Relaxed crystal structures

(NH4)2C4O4 (C2/m), relaxed in r2SCAN+rVV10:
{"group": "C2/m", "cell": {"a": 8.171, "b": 10.427, "c": 4.051, "beta": 109.95}, "sites": [["C", "4i", 0.0658, 0, 0.4633], ["C", "4i", 0.2229, 0, 0.366], ["H", "8j", 0.0558, 0.3393, 0.8568], ["H", "8j", 0.0974, 0.2266, 0.165], ["O", "8j", 0.218, 0.392, 0.6717], ["N", "4g", 0, 0.2831, 0]]}

C8H (P-3m1), relaxed in r2SCAN+rVV10:
{"group": "P-3m1", "cell": {"a": 2.516, "c": 19.054}, "sites": [["C", "2c", 0, 0, 0.0404], ["C", "2d", "1/3", "2/3", 0.0674], ["C", "2d", "1/3", "2/3", 0.1482], ["C", "2d", "2/3", "1/3", 0.1752], ["C", "2d", "2/3", "1/3", 0.2561], ["C", "2c", 0, 0, 0.283], ["C", "2c", 0, 0, 0.3642], ["C", "2d", "1/3", "2/3", 0.3897], ["H", "2d", "1/3", "2/3", 0.4477]]}

C17H23 (P-3), relaxed in r2SCAN+rVV10:
{"group": "P-3", "cell": {"a": 4.357, "c": 41.241}, "sites": [["C", "2c", 0, 0, 0.0187], ["C", "2d", "1/3", "2/3", 0.0187], ["C", "2d", "2/3", "1/3", 0.0187], ["C", "6g", 0.3333, 0, 0.0311], ["C", "6g", 0.3333, 0, 0.0686], ["C", "6g", 0.6666, 0, 0.0805], ["H", "6g", 0.6664, 0, 0.1072], ["C", "2c", 0, 0, 0.1721], ["H", "2c", 0, 0, 0.1985], ["H", "6g", -0.0005, 0.2355, 0.1633], ["C", "2d", "1/3", "2/3", 0.2439], ["H", "2d", "1/3", "2/3", 0.2702], ["H", "6g", 0.5026, 0.9354, 0.235], ["C", "2d", "2/3", "1/3", 0.3168], ["H", "2d", "2/3", "1/3", 0.3432], ["H", "6g", 0.7606, 0.6012, 0.308], ["C", "2c", 0, 0, 0.3901], ["H", "2c", 0, 0, 0.4165], ["H", "6g", 0.1802, 0.2663, 0.3813], ["C", "2d", "1/3", "2/3", 0.4622], ["H", "2d", "1/3", "2/3", 0.4886], ["H", "6g", 0.4593, 0.9379, 0.4533]]}

NH4C4H4(CH2O2N) (P-1), relaxed in r2SCAN+rVV10:
{"group": "P-1", "cell": {"a": 5.033, "b": 4.372, "c": 14.416, "alpha": 89.93, "beta": 86.07, "gamma": 90.11}, "sites": [["C", "2i", 0.1701, 0.1675, 0.6779], ["C", "2i", -0.003, 0.1668, 0.0158], ["C", "2i", 0.4967, 0.1669, 0.0157], ["C", "2i", 0.2468, 0.6665, 0.0162], ["C", "2i", 0.7469, 0.666, 0.0163], ["H", "2i", -0.0152, 0.1673, 0.0926], ["H", "2i", 0.479, 0.1679, 0.0925], ["H", "2i", 0.2312, 0.6662, 0.0931], ["H", "2i", 0.732, 0.6641, 0.093], ["O", "2i", 0.9266, 0.0988, 0.6935], ["O", "2i", 0.258, 0.3319, 0.6087], ["N", "2i", 0.3482, 0.0644, 0.7371], ["H", "2i", 0.5447, 0.1148, 0.7287], ["H", "2i", 0.2802, 0.9348, 0.7912], ["N", "2i", 0.7469, 0.6385, 0.5842], ["H", "2i", 0.7881, 0.8307, 0.6233], ["H", "2i", 0.8951, 0.4837, 0.5961], ["H", "2i", 0.5633, 0.5404, 0.6043], ["H", "2i", 0.7527, 0.6887, 0.5139]]}

C16H19 (P-1), relaxed in r2SCAN+rVV10:
{"group": "P-1", "cell": {"a": 4.356, "b": 4.355, "c": 35.092, "alpha": 88.71, "beta": 87.4, "gamma": 119.99}, "sites": [["C", "2i", -0.0134, -0.0107, 0.022], ["C", "2i", 0.32, 0.656, 0.022], ["C", "2i", 0.6533, 0.3226, 0.022], ["C", "2i", 0.311, -0.0177, 0.0367], ["C", "2i", -0.0222, 0.3157, 0.0367], ["C", "2i", 0.6444, 0.6489, 0.0367], ["C", "2i", 0.2842, -0.0391, 0.0809], ["C", "2i", -0.0491, 0.2942, 0.0809], ["C", "2i", 0.6176, 0.6275, 0.0809], ["C", "2i", 0.6092, -0.0459, 0.0948], ["C", "2i", -0.0576, 0.6207, 0.0948], ["C", "2i", 0.2758, 0.2875, 0.0948], ["H", "2i", 0.5904, -0.0611, 0.1262], ["H", "2i", -0.0771, 0.6052, 0.1264], ["H", "2i", 0.2566, 0.2725, 0.1264], ["C", "2i", 0.4567, 0.9047, 0.2036], ["H", "2i", 0.4122, 0.8951, 0.2345], ["H", "2i", 0.4596, 0.6666, 0.1953], ["H", "2i", 0.7106, 1.1384, 0.1946], ["H", "2i", 0.2441, 0.9188, 0.19], ["C", "2i", 0.7665, 0.462, 0.2865], ["H", "2i", 0.7445, 0.5906, 0.2607], ["H", "2i", 0.8914, 0.6576, 0.3079], ["H", "2i", 0.5029, 0.2584, 0.2978], ["H", "2i", 0.9264, 0.3395, 0.2798], ["C", "2i", 0.4663, 0.8512, 0.3714], ["H", "2i", 0.4853, 0.7132, 0.3966], ["H", "2i", 0.3937, 0.678, 0.3475], ["H", "2i", 0.7217, 1.0893, 0.3642], ["H", "2i", 0.2657, 0.9267, 0.3772], ["C", "2i", 0.673, 0.3803, 0.4573], ["H", "2i", 0.8402, 0.4148, 0.4318], ["H", "2i", 0.6975, 0.634, 0.4642], ["H", "2i", 0.3973, 0.1915, 0.4524], ["H", "2i", 0.7558, 0.2803, 0.4811]]}
